Relaxed crystal structures

K3AsS4 (Pnma), relaxed in HSE06:
{"group": "Pnma", "cell": {"a": 9.216, "b": 10.677, "c": 9.529}, "sites": [["K", "8d", 0.0659, 0.045, 0.2008], ["K", "4c", 0.8664, 0.25, 0.5747], ["As", "4c", 0.2797, 0.25, 0.4803], ["S", "4c", 0.3193, 0.25, 0.2559], ["S", "4c", 0.4863, 0.25, 0.5909], ["S", "8d", 0.1593, 0.0825, 0.5327]]}

Rb3AsSe4 (Pnma), relaxed in HSE06:
{"group": "Pnma", "cell": {"a": 9.846, "b": 11.487, "c": 10.258}, "sites": [["Rb", "8d", 0.0603, 0.0445, 0.1962], ["Rb", "4c", 0.8568, 0.25, 0.5795], ["As", "4c", 0.272, 0.25, 0.4777], ["Se", "4c", 0.3123, 0.25, 0.255], ["Se", "4c", 0.4797, 0.25, 0.5872], ["Se", "8d", 0.1517, 0.0826, 0.5304]]}

K3AsSe2S2 (Pnma), relaxed in HSE06:
{"group": "Pnma", "cell": {"a": 9.398, "b": 10.917, "c": 9.656}, "sites": [["K", "8d", 0.0624, 0.0503, 0.1945], ["K", "4c", 0.8582, 0.25, 0.5839], ["As", "4c", 0.2815, 0.25, 0.4758], ["S", "4c", 0.3192, 0.25, 0.2541], ["S", "4c", 0.484, 0.25, 0.5857], ["Se", "8d", 0.1533, 0.0754, 0.5317]]}

K18VAs5S24 (P-4), relaxed in HSE06:
{"group": "P-4", "cell": {"a": 7.654, "c": 23.759}, "sites": [["V", "1a", 0, 0, 0], ["As", "2e", 0, 0, 0.3332], ["As", "2f", 0.5, 0.5, 0.1663], ["As", "1d", 0.5, 0.5, 0.5], ["K", "2e", 0, 0, 0.166], ["K", "1b", 0, 0, 0.5], ["K", "1c", 0.5, 0.5, 0], ["K", "2f", 0.5, 0.5, 0.3332], ["K", "2g", 0, 0.5, 0.032], ["K", "2g", 0, 0.5, 0.1985], ["K", "2g", 0, 0.5, 0.3647], ["K", "2g", 0, 0.5, 0.5315], ["K", "2g", 0, 0.5, 0.6982], ["K", "2g", 0, 0.5, 0.8649], ["S", "4h", 0.1328, 0.1878, 0.9486], ["S", "4h", 0.1391, 0.1872, 0.2808], ["S", "4h", 0.1391, 0.1873, 0.6145], ["S", "4h", 0.3613, 0.6874, 0.2187], ["S", "4h", 0.3609, 0.6873, 0.5523], ["S", "4h", 0.3611, 0.6881, 0.8858]]}

Rb3AsTeS3 (Pnma), relaxed in HSE06:
{"group": "Pnma", "cell": {"a": 9.878, "b": 11.366, "c": 10.44}, "sites": [["Rb", "8d", 0.0902, 0.0521, 0.1962], ["Rb", "4c", 0.8892, 0.25, 0.5514], ["As", "4c", 0.2827, 0.25, 0.4678], ["S", "4c", 0.3362, 0.25, 0.2654], ["Te", "4c", 0.502, 0.25, 0.5996], ["S", "8d", 0.1682, 0.0925, 0.5112]]}

K3AsTeS3 (Pnma), relaxed in HSE06:
{"group": "Pnma", "cell": {"a": 9.569, "b": 10.841, "c": 10.22}, "sites": [["K", "8d", 0.1028, 0.0535, 0.1943], ["K", "4c", 0.8947, 0.25, 0.5498], ["As", "4c", 0.2864, 0.25, 0.4663], ["S", "4c", 0.3503, 0.25, 0.2618], ["Te", "4c", 0.5073, 0.25, 0.6081], ["S", "8d", 0.1651, 0.0858, 0.5064]]}

Rb3AsTeS3 (Pnma), relaxed in r2SCAN:
{"group": "Pnma", "cell": {"a": 9.291, "b": 12.465, "c": 9.842}, "sites": [["Rb", "8d", -0.0367, 0.0269, 0.1825], ["Rb", "4c", 0.9033, 0.25, 0.6128], ["As", "4c", 0.3073, 0.25, 0.5044], ["Te", "4c", 0.2066, 0.25, 0.2572], ["S", "4c", 0.5428, 0.25, 0.5292], ["S", "8d", 0.2314, 0.1049, 0.6054]]}

Rb3AsTeSeS2 (Pnma), relaxed in HSE06:
{"group": "Pnma", "cell": {"a": 9.99, "b": 11.511, "c": 10.651}, "sites": [["Rb", "8d", 0.0996, 0.0486, 0.1925], ["Rb", "4c", 0.8957, 0.25, 0.5587], ["As", "4c", 0.2836, 0.25, 0.4679], ["Se", "4c", 0.3474, 0.25, 0.2578], ["Te", "4c", 0.4996, 0.25, 0.5992], ["S", "8d", 0.1693, 0.0946, 0.5074]]}

Rb3AsTeSeS2 (P21/c), relaxed in HSE06:
{"group": "P2_1/c", "cell": {"a": 10.639, "b": 9.868, "c": 15.579, "beta": 131.43}, "sites": [["Rb", "4e", 0.1123, 0.1239, 0.4422], ["Rb", "4e", 0.2511, 0.5816, 0.4613], ["Rb", "4e", 0.3583, 0.602, 0.8004], ["As", "4e", 0.2177, 0.213, 0.7507], ["Te", "4e", 0.343, 0.5013, 0.2393], ["Se", "4e", 0.0086, 0.6476, 0.7672], ["S", "4e", 0.1315, 0.1485, 0.1138], ["S", "4e", 0.4075, 0.1958, 0.4176]]}

Rb6As2TeSe3S4 (P21/m), relaxed in HSE06:
{"group": "P2_1/m", "cell": {"a": 9.873, "b": 11.432, "c": 10.366, "beta": 90.64}, "sites": [["Rb", "4f", 0.0787, 0.0417, 0.1963], ["Rb", "4f", 0.5823, 0.0486, 0.2981], ["Rb", "2e", 0.8863, 0.25, 0.5677], ["Rb", "2e", 0.3798, 0.25, 0.9379], ["As", "2e", 0.2752, 0.25, 0.4742], ["Se", "2e", 0.3243, 0.25, 0.2554], ["Te", "2e", 0.5007, 0.25, 0.599], ["S", "4f", 0.1634, 0.0929, 0.5203], ["As", "2e", 0.7803, 0.25, 0.0217], ["Se", "2e", 0.8332, 0.25, 0.2408], ["Se", "2e", 0.9835, 0.25, 0.9086], ["S", "4f", 0.666, 0.0932, 0.9769]]}

Rb6As2TeSe3S4 (P21/m), relaxed in HSE06:
{"group": "P2_1/m", "cell": {"a": 9.813, "b": 11.365, "c": 10.222, "beta": 90.8}, "sites": [["Rb", "4f", 0.0554, 0.0398, 0.2012], ["Rb", "4f", 0.5748, 0.0527, 0.2997], ["Rb", "2e", 0.8758, 0.25, 0.5689], ["Rb", "2e", 0.3545, 0.25, 0.9342], ["As", "2e", 0.2667, 0.25, 0.4793], ["Se", "2e", 0.3075, 0.25, 0.2568], ["Te", "2e", 0.4959, 0.25, 0.6016], ["S", "4f", 0.1554, 0.0918, 0.529], ["As", "2e", 0.7837, 0.25, 0.023], ["S", "2e", 0.8217, 0.25, 0.2338], ["S", "2e", 0.977, 0.25, 0.9207], ["Se", "4f", 0.6612, 0.0815, 0.9699]]}

Rb6As2TeSe3S4 (Cm), relaxed in HSE06:
{"group": "Cm", "cell": {"a": 12.076, "b": 11.572, "c": 8.177, "beta": 90.97}, "sites": [["Rb", "2a", 0.315, 0, 0.55], ["Rb", "2a", 0.6889, 0, 0.0383], ["Rb", "4b", 0.4473, 0.2779, 0.0171], ["Rb", "4b", 0.5362, 0.2806, 0.5521], ["As", "2a", 0.2351, 0, 0.0236], ["Te", "2a", 0.0857, 0, 0.2407], ["Se", "2a", 0.4087, 0, 0.1533], ["S", "4b", 0.2172, 0.1539, 0.8732], ["As", "2a", 0.7542, 0, 0.5434], ["S", "2a", 0.592, 0, 0.6578], ["S", "2a", 0.8833, 0, 0.7331], ["Se", "4b", 0.7704, 0.165, 0.3823]]}

Rb6As2TeSe3S4 (P-1), relaxed in HSE06:
{"group": "P-1", "cell": {"a": 9.808, "b": 11.337, "c": 10.186, "alpha": 89.94, "beta": 90.68, "gamma": 90.15}, "sites": [["Rb", "2i", 0.0581, 0.0431, 0.1953], ["Rb", "2i", 0.0587, 0.4545, 0.1986], ["Rb", "2i", 0.5649, 0.0551, 0.299], ["Rb", "2i", 0.5692, 0.4461, 0.2991], ["Rb", "2i", 0.8719, 0.2606, 0.572], ["Rb", "2i", 0.3523, 0.2492, 0.9394], ["As", "2i", 0.2683, 0.2536, 0.472], ["S", "2i", 0.3069, 0.2524, 0.2625], ["Te", "2i", 0.4947, 0.2514, 0.5995], ["Se", "2i", 0.1482, 0.0836, 0.5261], ["S", "2i", 0.1581, 0.4126, 0.5221], ["As", "2i", 0.7816, 0.2507, 0.023], ["S", "2i", 0.8186, 0.2496, 0.2339], ["S", "2i", 0.9756, 0.2516, 0.9208], ["Se", "2i", 0.6581, 0.082, 0.9695], ["Se", "2i", 0.6584, 0.419, 0.9695]]}
